Relaxed crystal structures

AcN (P63mc), relaxed in r2SCANh:
{"group": "P6_3mc", "cell": {"a": 4.286, "c": 6.252}, "sites": [["Ac", "2b", "1/3", "2/3", 0], ["N", "2b", "1/3", "2/3", 0.4076]]}
